Relaxed surfaces of Co7Al2Fe2B8 (Imm2)

Miller indices refer to the conventional cell with roughly a = 3.0 Å, b = 2.9 Å, c = 38.0 Å. A slab's termination, or an adsorbate's site, needn't be the most stable one. Unless it was free, the lattice is the bulk crystal's, which may come from another functional.

A (001) slab (4 Al, 16 B, 14 Co and 4 Fe atoms), relaxed in r2SCAN with the first 20 atoms held:
38
Lattice="2.9743 0 0 0 5.6652 0 0 0 31.5991" pbc="T T F"
Fe 1.487 1.417 11.445
Fe 1.487 4.25 11.445
B 0 0 12.088
B 0 2.832 12.088
B 1.487 0.001 13.109
B 1.487 2.834 13.109
Fe 0 1.418 13.645
Fe 0 4.251 13.645
Co 1.487 0.006 15.285
Co 1.487 2.839 15.285
B 0 1.422 15.756
B 0 4.255 15.756
B 1.487 1.421 16.805
B 1.487 4.253 16.805
Co 0 0.003 17.281
Co 0 2.835 17.281
Co 1.487 1.42 18.875
Co 1.487 4.253 18.875
B 0 0.002 19.346
B 0 2.835 19.346
Al 0 0.001 7.098
Al 0 2.834 7.098
Co 1.487 1.417 8.376
Co 1.487 4.25 8.376
Al 0 0.001 9.813
Al 0 2.834 9.813
B 1.487 0.003 20.398
B 1.487 2.835 20.398
Co 0 1.419 20.867
Co 0 4.251 20.867
Co 1.487 0.003 22.462
Co 1.487 2.835 22.462
B 0 1.42 22.966
B 0 4.253 22.966
B 1.487 1.42 24.039
B 1.487 4.252 24.039
Co 0 0.004 24.463
Co 0 2.836 24.463

A (0 1 15) slab (12 Al, 48 B, 42 Co and 12 Fe atoms, net moment 2.2 μB), relaxed in r2SCAN with the first 40 atoms held:
114
Lattice="2.9743 0 0 -1.4872 28.5572 0 0 0 24.8173" pbc="T T F"
B 0 27.467 10.175
B 1.487 13.53 10.856
B 1.487 19.085 11.029
Co 1.487 11.408 11.099
Co 1.487 17.013 11.216
B 1.487 24.648 11.2
B 0 1.698 11.308
Co 1.487 7.308 11.423
Al 0 9.267 11.362
Co 1.487 22.572 11.386
Al 0 5.331 11.504
Co 0 14.892 11.457
Fe 1.487 28.163 11.521
B 0 12.863 11.597
Co 0 20.455 11.626
Fe 1.487 3.182 11.777
B 0 18.384 11.81
Co 0 26.016 11.797
B 0 23.946 11.98
B 1.487 1.017 12.068
B 1.487 15.637 12.749
B 1.487 21.192 12.922
Co 1.487 13.516 12.992
Co 1.487 19.12 13.109
B 1.487 26.755 13.093
B 0 3.805 13.201
Co 1.487 9.415 13.316
Al 0 11.374 13.255
Co 1.487 24.68 13.28
Fe 0 1.713 13.414
Al 0 7.438 13.398
Co 0 16.999 13.35
B 0 14.97 13.49
Co 0 22.562 13.519
Fe 1.487 5.289 13.67
B 0 20.491 13.703
Co 0 28.123 13.69
B 0 26.053 13.873
B 1.487 3.124 13.961
B 1.487 17.744 14.642
B 1.487 9.347 7.22
B 1.487 14.995 7.316
B 0 8.627 7.355
Co 1.487 7.288 7.548
Co 1.487 12.927 7.505
B 1.487 20.595 7.48
B 1.487 26.154 7.533
Al 0 5.153 7.574
B 0 14.271 7.613
Al 0 1.199 7.671
Co 1.487 3.159 7.701
Co 0 10.649 7.671
Co 1.487 18.529 7.665
Fe 1.487 24.047 7.714
B 0 19.851 7.8
Co 0 16.3 7.85
Co 0 21.879 8.019
B 0 25.467 7.996
Fe 0 27.58 7.993
B 1.487 11.417 8.934
B 1.487 17.007 9.121
B 1.487 22.578 9.293
Co 1.487 9.343 9.378
Co 1.487 14.96 9.389
B 1.487 28.178 9.396
Al 0 7.217 9.474
Co 0 12.755 9.53
Al 0 3.264 9.599
Co 1.487 5.246 9.571
Co 1.487 20.53 9.555
Fe 1.487 26.071 9.638
B 0 10.733 9.693
Co 0 18.336 9.686
Fe 1.487 1.086 9.899
B 0 16.265 9.915
Co 0 23.898 9.858
B 0 21.834 10.083
B 1.487 23.287 14.819
Co 1.487 15.601 14.875
B 0 0.297 15.017
Co 1.487 21.22 15.042
B 0 5.94 15.094
Co 1.487 11.483 15.176
Al 0 13.449 15.155
Co 0 19.033 15.197
Co 1.487 26.789 15.186
Al 0 9.524 15.29
Co 0 24.598 15.333
Fe 0 3.838 15.351
B 0 17.003 15.386
Co 1.487 1.624 15.507
Fe 1.487 7.384 15.475
B 0 22.538 15.623
B 0 28.118 15.796
B 1.487 5.288 15.872
Co 1.487 17.623 16.711
Co 1.487 23.247 16.873
Co 1.487 13.587 17.047
B 1.487 19.696 16.972
Co 0 0.299 17.091
Al 0 15.509 17.131
Co 0 21.019 17.077
B 1.487 25.273 17.15
Fe 0 6.001 17.221
Al 0 11.601 17.2
Co 0 26.616 17.223
B 0 2.322 17.304
Co 1.487 3.683 17.314
B 0 8.093 17.313
Fe 1.487 9.483 17.267
B 0 18.96 17.261
B 0 24.542 17.421
B 1.487 1.608 17.58
B 1.487 7.394 17.612
